Relaxed structures from a DFT study of these cases:
- a Se vacancy with added H near the interface of amorphous HfO2 on monolayer WSe2
- a Se vacancy near the interface of amorphous HfO2 on monolayer WSe2

They can include metastable forms and reference structures, such as a clean host or a free molecule. Learned potentials proposed many of the starting structures, and made any amorphous part.

A periodic cell (H9Hf50O104Se31W16, charge +1), relaxed in r2SCAN+rVV10:
210
Lattice="13.1978 0 0 0 11.4296 0 0 0 20.1295" pbc="T T T"
Se 5.246 0.615 1.439
Se 8.581 0.568 1.528
Se 6.886 3.452 1.501
Se 6.952 9.209 1.542
Se 1.945 0.563 1.589
Se 11.875 0.584 1.611
Se 0.318 3.442 1.592
Se 3.599 3.425 1.564
Se 10.252 3.44 1.56
Se 1.957 6.318 1.608
Se 5.224 6.32 1.558
Se 8.575 6.339 1.554
Se 11.885 6.306 1.591
Se 0.312 9.164 1.611
Se 3.563 9.221 1.575
Se 10.241 9.178 1.595
W 5.265 2.439 3.159
W 8.544 2.483 3.171
W 3.604 5.33 3.24
W 6.906 5.354 3.186
W 10.217 5.351 3.224
W 8.565 8.244 3.237
W 5.258 8.281 3.181
W 3.678 11.124 3.197
W 6.853 11.136 3.153
W 1.986 2.466 3.252
W 11.864 2.488 3.266
W 0.313 5.35 3.263
W 1.973 8.231 3.277
W 11.867 8.203 3.272
W 0.32 11.06 3.297
W 10.204 11.077 3.265
H 5.288 0.635 4.098
Se 6.903 3.409 4.815
Se 5.265 6.344 4.821
Se 2.042 0.583 4.925
Se 8.475 0.621 4.874
Se 0.325 3.441 4.923
Se 3.658 3.379 4.89
Se 10.17 3.441 4.884
Se 1.968 6.299 4.917
Se 8.541 6.302 4.864
Se 11.848 6.286 4.932
Se 3.669 9.24 4.894
Se 10.203 9.169 4.934
Se 6.874 9.252 4.857
Se 11.851 0.599 4.951
Se 0.317 9.153 4.959
H 5.762 6.778 7.06
O 5.497 3.464 7.273
H 2.764 5.653 7.327
H 8.528 7.017 7.339
H 0.411 0.391 7.535
O 3.536 6.11 7.69
O 0.18 10.884 7.673
O 0.984 2.115 7.754
O 11.029 2.525 7.822
O 6.12 6.385 7.868
O 8.44 7.729 7.987
O 4.069 0.999 8.245
Hf 6.003 1.791 8.182
O 2.877 9.411 8.164
O 8.008 1.397 8.473
O 13.153 5.08 8.463
O 1.082 7.71 8.536
Hf 12.738 3.207 8.618
Hf 5.021 4.767 8.719
O 11.977 8.674 8.9
O 10.728 6.417 9.029
O 6.07 11.18 8.951
Hf 2.436 1.922 9.07
O 3.207 3.829 9.121
Hf 3.026 7.564 9.125
Hf 0.685 9.689 9.1
Hf 10.052 8.283 9.307
O 5.041 8.559 9.343
Hf 4.111 10.514 9.272
Hf 9.983 2.046 9.362
Hf 6.868 7.513 9.473
O 8.818 3.773 9.607
Hf 12.782 6.723 9.556
O 5.826 2.961 9.749
O 9.918 11.239 9.716
O 8.153 9.219 9.839
O 2.134 11.424 9.769
Hf 7.859 11.246 9.884
O 6.522 5.527 10.149
O 0.885 2.953 10.228
O 4.095 6.056 10.219
O 11.795 1.363 10.288
O 11.351 3.672 10.317
Hf 9.968 5.213 10.603
O 1.661 6.272 10.599
O 2.292 9.065 10.602
O 8.833 7.049 10.724
O 13.103 10.607 10.915
Hf 7.367 3.344 11.034
Hf 2.4 4.396 10.994
O 8.426 1.469 11.101
O 3.214 2.118 11.103
O 13.153 8.056 11.19
O 10.527 8.998 11.213
O 4.296 10.793 11.343
O 11.621 6.091 11.398
Hf 11.209 11.123 11.353
O 6.423 7.863 11.571
O 7.094 10.518 11.677
Hf 12.68 2.675 11.814
Hf 1.753 11.035 11.816
Hf 5.265 6.084 11.889
O 8.915 4.352 12.127
Hf 1.745 7.773 12.129
Hf 8.479 8.76 12.066
O 6.322 1.933 12.295
Hf 4.417 1.321 12.427
O 0.918 4.267 12.384
O 3.805 4.684 12.384
O 3.848 7.823 12.435
O 6.398 4.479 12.497
Hf 5.298 9.388 12.58
O 0.8 1.272 12.651
Hf 11.727 7.679 12.657
O 11.297 1.256 12.752
O 9.399 10.683 12.872
Hf 7.67 0.539 13.12
O 1.4 9.535 13.152
O 2.985 0.19 13.361
O 11.825 3.73 13.353
O 9.769 8.066 13.502
O 0.468 7.142 13.615
O 5.631 11.315 13.602
O 7.166 8.952 13.695
O 11.931 9.562 13.654
O 8.586 2.267 13.8
Hf 7.878 4.241 13.937
O 3.714 2.499 13.992
Hf 0.08 5.076 14.142
O 8.012 6.243 14.084
O 5.245 6.318 14.051
O 11.476 6.217 14.156
Hf 10.565 2.418 14.252
Hf 4.281 4.384 14.437
Hf 1.9 1.549 14.466
O 2.675 5.626 14.578
O 4.807 9.017 14.604
O 0.728 3.155 14.847
Hf 10.251 10.053 14.779
Hf 0.36 9.423 15.041
O 6.249 3.894 15.06
O 9.638 4.278 15.145
Hf 6.657 7.544 15.067
O 7.731 11.351 15.103
Hf 9.782 6.51 15.153
O 10.237 0.67 15.307
Hf 3.506 7.316 15.253
O 1.237 11.258 15.44
Hf 5.65 10.743 15.533
O 2.071 8.618 15.787
O 10.18 8.366 15.936
O 11.952 10.321 16.028
O 11.535 2.608 16.105
O 13.177 5.205 16.169
O 7.963 6.846 16.427
O 5.205 7.119 16.394
O 2.315 2.087 16.485
O 4.237 4.01 16.537
O 6.09 1.148 16.615
O 6.699 9.341 16.555
O 12.898 8.027 16.847
O 4.033 11.076 16.79
Hf 8.336 0.787 16.919
O 8.152 2.873 16.864
Hf 0.265 3.234 16.905
Hf 11.424 0.587 17.143
Hf 6.213 3.392 17.051
O 10.221 5.858 17.107
O 2.962 6.596 17.071
O 9.634 10.61 17.172
Hf 10.12 3.737 17.258
Hf 1.963 0.151 17.406
O 0.11 1.196 17.605
Hf 1.698 8.017 17.838
Hf 10.839 8.914 17.79
Hf 12.392 6.138 17.919
O 9.988 1.699 17.995
O 6.472 5.132 18.038
Hf 3.233 3.117 18.087
O 11.921 4.112 18.177
Hf 4.756 6.471 18.208
Hf 8.19 6.428 18.302
O 1.415 9.961 18.337
Hf 5.104 0.496 18.39
O 1.439 3.766 18.392
O 7.326 0.05 18.513
Hf 7.112 9.422 18.496
O 5.251 2.574 18.648
O 8.892 8.364 18.599
O 11.765 10.554 18.712
O 3.138 1.122 18.79
O 9.024 4.572 18.931
O 0.828 6.623 18.897
O 6.477 7.494 18.897
O 3.631 8.076 18.936
H 12.713 10.427 18.914
O 11.306 7.432 18.961
O 3.64 4.978 19.147
H 4.149 8.91 19.125
O 5.289 10.076 19.133
H 2.715 5.294 19.216
H 8.462 3.966 19.43

A periodic cell (H9Hf50O104Se31W16, charge -2, net moment 1 μB), relaxed in r2SCAN+rVV10:
210
Lattice="13.1978 0 0 0 11.4296 0 0 0 20.1295" pbc="T T T"
Se 5.235 0.625 1.429
Se 8.661 0.621 1.456
Se 6.915 3.456 1.486
Se 10.271 3.483 1.537
Se 5.214 6.323 1.545
Se 8.568 6.349 1.513
Se 6.952 9.223 1.5
Se 1.884 0.629 1.563
Se 11.887 0.628 1.607
Se 3.573 3.425 1.583
Se 0.308 3.492 1.582
Se 1.955 6.342 1.614
Se 11.893 6.34 1.58
Se 0.317 9.197 1.601
Se 3.56 9.228 1.572
Se 10.257 9.205 1.573
W 8.601 2.493 3.143
W 6.955 11.206 3.054
W 5.27 2.423 3.169
W 3.599 5.348 3.227
W 6.91 5.36 3.155
W 10.216 5.39 3.202
W 5.262 8.29 3.157
W 8.571 8.257 3.181
W 10.207 11.114 3.23
W 3.589 11.186 3.168
W 1.919 2.497 3.255
W 11.865 2.543 3.254
W 0.305 5.381 3.266
W 11.873 8.235 3.256
W 1.974 8.263 3.266
W 0.316 11.095 3.285
H 4.745 0.799 4.137
Se 6.929 3.396 4.792
Se 8.528 6.337 4.834
Se 5.28 6.36 4.797
Se 6.888 9.331 4.781
Se 2.006 0.617 4.935
Se 8.479 0.648 4.858
Se 11.837 0.634 4.927
Se 3.648 3.392 4.873
Se 0.299 3.484 4.937
Se 10.172 3.486 4.863
Se 1.976 6.332 4.909
Se 11.834 6.328 4.92
Se 0.319 9.182 4.941
Se 10.189 9.197 4.891
Se 3.681 9.289 4.867
H 3.009 5.874 6.987
H 5.916 6.689 7.008
O 5.507 3.468 7.296
H 8.53 7.121 7.277
H 0.436 0.361 7.481
O 3.588 6.126 7.725
O 0.186 10.881 7.716
O 1.019 2.087 7.764
O 11.017 2.556 7.812
O 6.199 6.359 7.878
O 8.467 7.756 8.008
Hf 6.035 1.783 8.136
O 2.883 9.402 8.204
O 4.107 0.983 8.268
O 8.031 1.399 8.494
O 13.155 5.04 8.531
O 1.097 7.688 8.548
Hf 12.756 3.153 8.595
Hf 5.052 4.762 8.714
O 11.997 8.664 8.923
O 6.099 11.171 8.965
Hf 2.469 1.905 9.072
O 3.25 3.806 9.142
O 10.748 6.403 9.062
Hf 3.038 7.542 9.122
Hf 0.72 9.676 9.1
Hf 9.994 2.056 9.343
Hf 10.078 8.267 9.32
Hf 4.14 10.502 9.286
O 5.073 8.552 9.361
Hf 6.895 7.511 9.475
O 8.826 3.775 9.629
Hf 12.806 6.702 9.572
O 5.872 2.937 9.74
O 9.931 11.259 9.703
O 2.168 11.412 9.792
O 8.185 9.221 9.881
Hf 7.869 11.251 9.903
O 11.885 1.351 10.164
O 0.924 2.946 10.217
O 6.535 5.534 10.171
O 4.107 6.053 10.232
O 11.345 3.639 10.336
Hf 9.986 5.198 10.633
O 1.677 6.254 10.609
O 2.307 9.047 10.629
O 8.864 7.043 10.749
O 13.124 10.582 10.916
Hf 7.376 3.325 11.046
Hf 2.434 4.385 10.983
O 8.421 1.46 11.121
O 3.245 2.105 11.118
O 13.172 8.032 11.21
O 10.556 9.009 11.232
Hf 11.244 11.147 11.281
O 11.645 6.063 11.425
O 4.32 10.775 11.362
O 6.451 7.861 11.598
O 7.096 10.516 11.701
Hf 12.714 2.67 11.771
Hf 1.77 10.987 11.836
Hf 5.289 6.082 11.9
Hf 1.773 7.75 12.147
Hf 8.506 8.772 12.085
O 8.933 4.334 12.157
O 6.33 1.932 12.343
O 0.948 4.233 12.375
O 3.84 4.662 12.379
Hf 4.425 1.303 12.452
O 6.426 4.479 12.502
O 3.876 7.812 12.47
O 0.794 1.232 12.639
O 11.264 1.31 12.598
Hf 5.334 9.386 12.61
Hf 11.754 7.663 12.675
O 9.396 10.66 12.9
Hf 7.675 0.525 13.165
O 1.424 9.492 13.164
O 11.835 3.725 13.311
O 2.99 0.167 13.375
O 9.794 8.062 13.53
O 0.481 7.097 13.605
O 5.632 11.297 13.639
O 7.217 8.955 13.729
O 11.988 9.494 13.739
O 8.619 2.247 13.827
O 3.7 2.482 14.004
Hf 7.879 4.218 13.963
Hf 0.086 5.047 14.116
O 8.015 6.223 14.129
O 5.273 6.301 14.068
Hf 10.602 2.404 14.206
O 11.479 6.199 14.169
Hf 4.269 4.367 14.439
Hf 1.879 1.513 14.474
O 2.678 5.623 14.536
O 4.866 9.004 14.623
O 0.688 3.099 14.814
Hf 10.29 9.979 14.792
O 10.577 0.57 15.081
O 6.231 3.852 15.057
Hf 6.674 7.554 15.109
Hf 0.386 9.328 15.128
O 7.695 0.028 15.155
O 9.64 4.265 15.152
Hf 9.789 6.484 15.185
Hf 3.544 7.309 15.229
O 1.189 11.248 15.444
Hf 5.625 10.753 15.6
O 2.226 8.692 15.761
O 10.188 8.312 16.003
O 11.496 2.609 16.09
O 13.182 5.138 16.122
O 11.966 10.149 16.2
O 5.215 7.121 16.41
O 2.276 2.085 16.48
O 4.204 4.006 16.536
O 7.962 6.851 16.475
O 13.159 7.834 16.618
O 6.674 9.381 16.636
O 6.043 1.144 16.711
O 3.995 11.097 16.808
O 8.101 2.875 16.872
Hf 0.235 3.2 16.892
O 9.569 10.665 16.946
Hf 11.411 0.574 17.041
Hf 8.232 0.791 17.04
O 2.967 6.544 17.016
Hf 6.163 3.377 17.066
O 10.215 5.837 17.117
Hf 10.096 3.732 17.258
Hf 1.927 0.126 17.405
O 0.065 1.17 17.59
Hf 12.417 6.156 17.817
Hf 1.73 7.97 17.801
O 9.95 1.662 17.918
Hf 10.618 8.999 17.877
O 6.446 5.12 18.028
Hf 3.179 3.12 18.107
O 11.907 4.118 18.13
Hf 4.715 6.425 18.21
O 1.394 9.909 18.255
O 1.382 3.755 18.378
Hf 8.122 6.405 18.36
Hf 5.027 0.52 18.495
O 7.277 0.028 18.619
O 8.808 8.395 18.643
Hf 6.968 9.404 18.649
O 5.187 2.602 18.663
O 3.071 1.13 18.792
O 0.82 6.589 18.844
O 11.401 7.538 18.822
O 11.462 10.684 18.767
O 8.993 4.562 18.917
O 6.418 7.452 18.908
O 3.612 8.021 18.908
O 3.581 4.967 19.136
O 5.15 10.059 19.122
H 4.082 8.862 19.163
H 2.674 5.294 19.301
H 12.29 10.622 19.262
H 8.521 3.995 19.546

A periodic cell (H9Hf50O104Se31W16, charge -3), relaxed in r2SCAN+rVV10:
210
Lattice="13.1978 0 0 0 11.4296 0 0 0 20.1295" pbc="T T T"
Se 5.312 0.626 1.328
Se 8.719 0.637 1.405
Se 1.962 0.636 1.55
Se 3.634 3.461 1.548
Se 6.91 3.451 1.486
Se 10.31 3.501 1.508
Se 5.26 6.348 1.525
Se 8.622 6.364 1.479
Se 7.014 9.232 1.459
Se 10.32 9.216 1.539
Se 11.956 0.65 1.576
Se 0.352 3.519 1.554
Se 2.014 6.369 1.598
Se 11.947 6.357 1.564
Se 0.38 9.22 1.587
Se 3.614 9.308 1.589
W 6.994 11.217 2.983
W 5.177 2.336 3.139
W 8.642 2.494 3.105
W 6.961 5.391 3.122
W 5.332 8.32 3.128
W 8.629 8.274 3.149
W 3.713 11.339 3.15
W 1.979 2.538 3.221
W 11.91 2.562 3.226
W 0.362 5.401 3.246
W 3.655 5.364 3.213
W 10.26 5.406 3.177
W 2.026 8.285 3.249
W 11.928 8.257 3.234
W 10.268 11.129 3.185
W 0.377 11.12 3.265
Se 6.905 3.383 4.714
Se 6.947 9.37 4.74
Se 8.523 0.644 4.795
Se 10.199 3.495 4.833
Se 5.339 6.389 4.777
Se 8.575 6.355 4.81
Se 3.753 9.371 4.816
Se 2.091 0.67 4.919
Se 11.887 0.654 4.897
Se 3.68 3.387 4.879
Se 0.346 3.501 4.909
Se 11.883 6.344 4.894
Se 2.033 6.352 4.894
Se 0.377 9.208 4.924
Se 10.239 9.222 4.861
H 6.096 0.811 6.278
H 2.999 5.861 6.973
H 5.918 6.614 7.014
O 5.481 3.422 7.299
H 8.515 7.114 7.282
H 0.413 0.339 7.493
O 3.572 6.108 7.717
O 0.164 10.855 7.718
O 0.979 2.065 7.77
O 10.98 2.543 7.815
Hf 6.008 1.619 7.949
O 6.199 6.305 7.892
O 8.444 7.756 8.006
O 2.843 9.374 8.203
O 4.052 0.94 8.299
O 8.012 1.368 8.516
O 13.114 5.019 8.528
O 1.068 7.664 8.55
Hf 12.72 3.129 8.608
Hf 5.06 4.675 8.728
O 11.971 8.645 8.926
O 6.051 11.142 9.03
Hf 2.442 1.893 9.073
O 3.201 3.791 9.128
O 10.715 6.39 9.058
Hf 3.02 7.5 9.107
Hf 0.699 9.65 9.106
Hf 9.946 2.04 9.34
Hf 10.05 8.257 9.328
Hf 4.092 10.483 9.292
O 5.031 8.511 9.354
Hf 6.861 7.503 9.469
O 8.8 3.761 9.632
Hf 12.774 6.681 9.571
O 9.908 11.243 9.712
O 5.827 3.009 9.775
O 2.125 11.395 9.806
O 8.162 9.213 9.888
Hf 7.834 11.248 9.909
O 11.86 1.346 10.161
O 0.894 2.938 10.223
O 6.533 5.575 10.204
O 4.07 6.009 10.239
O 11.319 3.632 10.349
Hf 9.949 5.183 10.633
O 1.646 6.239 10.608
O 2.285 9.037 10.632
O 8.855 7.044 10.762
O 13.093 10.568 10.924
Hf 7.307 3.302 11.021
Hf 2.425 4.374 10.975
O 8.39 1.443 11.14
O 3.205 2.099 11.125
O 13.15 8.023 11.207
O 10.539 9.003 11.239
Hf 11.216 11.142 11.282
O 11.617 6.057 11.422
O 4.29 10.759 11.372
O 6.425 7.867 11.604
O 7.076 10.503 11.719
Hf 12.689 2.668 11.769
Hf 1.736 10.976 11.839
Hf 5.27 6.076 11.889
Hf 1.755 7.736 12.138
Hf 8.483 8.766 12.084
O 8.912 4.34 12.161
Hf 4.402 1.289 12.437
O 6.305 1.922 12.365
O 0.929 4.228 12.376
O 3.814 4.656 12.386
O 6.388 4.467 12.514
O 3.853 7.801 12.476
O 0.765 1.223 12.647
O 11.24 1.308 12.6
Hf 5.313 9.379 12.613
Hf 11.733 7.655 12.668
O 9.384 10.654 12.903
Hf 7.657 0.521 13.161
O 1.402 9.477 13.168
O 11.816 3.721 13.318
O 2.967 0.159 13.371
O 9.776 8.058 13.535
O 0.467 7.085 13.604
O 5.611 11.29 13.645
O 7.203 8.948 13.738
O 11.971 9.483 13.742
O 8.605 2.239 13.839
Hf 7.867 4.213 13.939
O 3.687 2.468 13.999
Hf 0.069 5.038 14.111
O 8.002 6.217 14.125
O 5.261 6.299 14.072
Hf 10.584 2.395 14.206
O 11.464 6.192 14.168
Hf 4.274 4.354 14.42
Hf 1.865 1.508 14.465
O 2.676 5.604 14.549
O 4.848 8.995 14.627
O 0.675 3.095 14.814
Hf 10.273 9.968 14.788
O 10.562 0.562 15.085
O 6.229 3.844 15.059
Hf 6.662 7.545 15.106
Hf 0.374 9.317 15.122
O 7.688 0.016 15.153
O 9.625 4.26 15.157
Hf 9.773 6.474 15.182
Hf 3.536 7.293 15.229
O 1.177 11.238 15.439
Hf 5.618 10.742 15.595
O 2.21 8.675 15.761
O 10.183 8.3 16
O 11.486 2.601 16.089
O 13.168 5.132 16.121
O 11.956 10.14 16.199
O 5.205 7.119 16.416
O 2.264 2.075 16.472
O 4.198 3.992 16.525
O 7.953 6.839 16.471
O 13.14 7.83 16.629
O 6.678 9.365 16.618
O 6.036 1.135 16.707
O 3.983 11.088 16.796
O 8.095 2.864 16.879
Hf 0.225 3.192 16.887
Hf 11.405 0.565 17.038
Hf 8.228 0.783 17.03
O 2.962 6.54 17.024
O 9.563 10.652 16.952
Hf 6.159 3.375 17.061
O 10.2 5.829 17.124
Hf 10.084 3.723 17.256
Hf 1.926 0.115 17.393
O 0.059 1.162 17.585
Hf 12.408 6.143 17.821
Hf 1.721 7.962 17.801
O 9.946 1.652 17.917
Hf 10.631 8.987 17.866
O 6.439 5.116 18.028
Hf 3.175 3.112 18.088
O 11.897 4.108 18.131
Hf 4.714 6.426 18.216
O 1.39 9.903 18.254
O 1.378 3.75 18.367
Hf 8.128 6.396 18.356
Hf 5.028 0.513 18.49
O 7.278 0.021 18.608
O 8.816 8.384 18.627
Hf 6.978 9.397 18.626
O 5.176 2.6 18.653
O 3.068 1.123 18.779
O 0.814 6.577 18.843
O 11.394 7.524 18.827
O 11.468 10.676 18.763
O 8.979 4.544 18.916
O 6.425 7.449 18.904
O 3.597 8.01 18.927
O 3.572 4.961 19.122
O 5.155 10.042 19.085
H 4.07 8.851 19.175
H 12.301 10.616 19.25
H 2.662 5.289 19.271
H 8.491 3.98 19.538

A periodic cell (H9Hf50O104Se31W16, charge -1), relaxed in r2SCAN+rVV10:
210
Lattice="13.1978 0 0 0 11.4296 0 0 0 20.1295" pbc="T T T"
Se 5.297 0.632 1.367
Se 8.634 0.59 1.492
Se 3.652 3.432 1.544
Se 6.935 3.462 1.475
Se 10.304 3.459 1.537
Se 5.269 6.329 1.529
Se 8.626 6.354 1.522
Se 7.002 9.23 1.508
Se 2.002 0.579 1.572
Se 11.938 0.61 1.582
Se 0.367 3.464 1.57
Se 2.009 6.333 1.596
Se 11.939 6.318 1.577
Se 0.366 9.178 1.592
Se 3.614 9.243 1.561
Se 10.299 9.191 1.565
W 5.316 2.404 3.113
W 8.597 2.502 3.145
W 5.311 8.287 3.147
W 6.871 11.173 3.095
W 2.029 2.486 3.224
W 11.917 2.51 3.242
W 3.662 5.342 3.215
W 0.365 5.362 3.249
W 6.955 5.371 3.151
W 10.263 5.368 3.201
W 11.918 8.22 3.249
W 8.618 8.262 3.198
W 10.262 11.094 3.221
W 3.778 11.167 3.154
W 2.025 8.25 3.256
W 0.373 11.076 3.269
Se 8.511 0.622 4.817
Se 6.928 3.406 4.778
Se 8.582 6.324 4.834
Se 5.323 6.358 4.796
Se 6.915 9.302 4.808
Se 2.125 0.597 4.887
Se 11.899 0.615 4.92
Se 3.73 3.362 4.852
Se 0.378 3.453 4.906
Se 10.213 3.457 4.859
Se 2.029 6.313 4.893
Se 11.894 6.305 4.91
Se 0.372 9.172 4.935
Se 10.245 9.193 4.899
Se 3.744 9.284 4.858
H 6.11 0.923 6.241
H 5.815 6.671 7.046
H 2.836 5.737 7.155
O 5.454 3.448 7.272
H 8.504 7.053 7.314
H 0.396 0.37 7.524
O 3.542 6.116 7.695
O 0.156 10.871 7.694
O 0.96 2.096 7.766
O 11 2.517 7.828
O 6.149 6.324 7.886
Hf 5.992 1.647 7.971
O 8.421 7.743 7.987
O 2.836 9.394 8.182
O 4.032 0.962 8.283
O 8.007 1.367 8.497
O 13.114 5.059 8.481
O 1.058 7.688 8.544
Hf 12.711 3.18 8.625
Hf 5.033 4.686 8.728
O 11.956 8.66 8.909
O 10.699 6.409 9.03
O 6.038 11.152 8.994
Hf 2.423 1.91 9.073
O 3.172 3.815 9.126
Hf 3.011 7.526 9.11
Hf 0.675 9.67 9.104
Hf 10.029 8.276 9.312
O 5.012 8.527 9.337
Hf 4.08 10.499 9.278
Hf 9.94 2.029 9.353
Hf 6.843 7.502 9.467
O 8.798 3.758 9.608
Hf 12.754 6.707 9.559
O 5.82 2.999 9.736
O 9.898 11.22 9.725
O 2.104 11.411 9.791
O 8.133 9.212 9.856
Hf 7.827 11.245 9.889
O 0.862 2.942 10.236
O 6.521 5.555 10.19
O 4.065 6.031 10.229
O 11.778 1.354 10.276
O 11.328 3.663 10.335
Hf 9.934 5.196 10.601
O 1.633 6.259 10.605
O 2.269 9.057 10.619
O 8.822 7.048 10.733
O 13.074 10.591 10.925
Hf 7.299 3.316 11.001
Hf 2.39 4.388 10.986
O 8.399 1.451 11.12
O 3.186 2.112 11.116
O 13.132 8.043 11.196
O 10.511 8.991 11.222
Hf 11.183 11.119 11.345
O 11.592 6.083 11.4
O 4.282 10.774 11.354
O 6.399 7.867 11.581
O 7.074 10.505 11.698
Hf 12.657 2.67 11.807
Hf 1.719 11.015 11.822
Hf 5.25 6.077 11.88
O 8.888 4.356 12.126
Hf 1.731 7.757 12.127
Hf 8.458 8.755 12.065
O 6.298 1.917 12.311
Hf 4.396 1.298 12.416
O 0.898 4.256 12.384
O 3.782 4.678 12.388
O 6.355 4.456 12.508
O 3.827 7.815 12.457
Hf 5.284 9.379 12.595
O 0.773 1.258 12.657
O 11.272 1.253 12.742
Hf 11.707 7.668 12.654
O 9.385 10.674 12.879
Hf 7.651 0.531 13.124
O 1.375 9.516 13.161
O 2.963 0.173 13.359
O 11.803 3.722 13.353
O 9.751 8.058 13.507
O 0.454 7.119 13.613
O 5.613 11.303 13.622
O 7.158 8.942 13.709
O 11.917 9.541 13.669
O 8.571 2.255 13.81
Hf 7.864 4.232 13.912
O 3.702 2.48 13.988
Hf 0.059 5.061 14.132
O 7.996 6.234 14.086
O 5.24 6.312 14.056
Hf 10.548 2.407 14.249
O 11.459 6.205 14.156
Hf 4.289 4.365 14.418
Hf 1.886 1.537 14.459
O 2.679 5.6 14.584
O 4.801 9.005 14.62
O 0.709 3.14 14.84
Hf 10.234 10.036 14.78
O 6.248 3.877 15.062
O 9.62 4.267 15.143
Hf 6.65 7.534 15.078
Hf 0.346 9.403 15.05
O 7.723 11.345 15.111
Hf 9.765 6.495 15.154
Hf 3.505 7.293 15.247
O 10.242 0.654 15.297
O 1.221 11.245 15.437
Hf 5.644 10.729 15.551
O 2.068 8.6 15.776
O 10.167 8.35 15.939
O 11.937 10.3 16.039
O 11.52 2.599 16.1
O 13.165 5.192 16.16
O 7.957 6.826 16.433
O 5.199 7.106 16.401
O 2.297 2.079 16.476
O 4.23 3.988 16.524
O 6.082 1.135 16.629
O 6.703 9.33 16.567
O 12.898 8.01 16.828
O 4.02 11.071 16.79
Hf 8.322 0.776 16.93
O 8.143 2.858 16.868
Hf 0.255 3.22 16.896
Hf 11.415 0.578 17.136
Hf 6.205 3.388 17.052
O 10.219 5.843 17.1
O 2.957 6.58 17.067
O 9.622 10.602 17.165
Hf 10.107 3.727 17.254
Hf 1.962 0.142 17.397
O 0.099 1.187 17.598
Hf 1.696 8.003 17.828
Hf 10.829 8.907 17.788
Hf 12.387 6.122 17.909
O 9.981 1.686 17.991
O 6.461 5.126 18.037
Hf 3.225 3.113 18.08
O 11.912 4.097 18.168
Hf 4.749 6.467 18.217
Hf 8.182 6.42 18.316
O 1.405 9.949 18.312
Hf 5.097 0.495 18.413
O 1.429 3.767 18.372
O 7.319 0.044 18.526
Hf 7.107 9.416 18.521
O 5.237 2.578 18.642
O 8.89 8.355 18.587
O 11.745 10.552 18.71
O 3.128 1.121 18.777
O 9.016 4.561 18.92
O 0.823 6.609 18.88
O 11.303 7.421 18.943
O 6.475 7.486 18.891
O 3.618 8.074 18.916
H 12.685 10.434 18.941
O 3.628 4.972 19.13
H 4.134 8.908 19.116
O 5.269 10.055 19.096
H 2.706 5.288 19.22
H 8.482 3.968 19.466
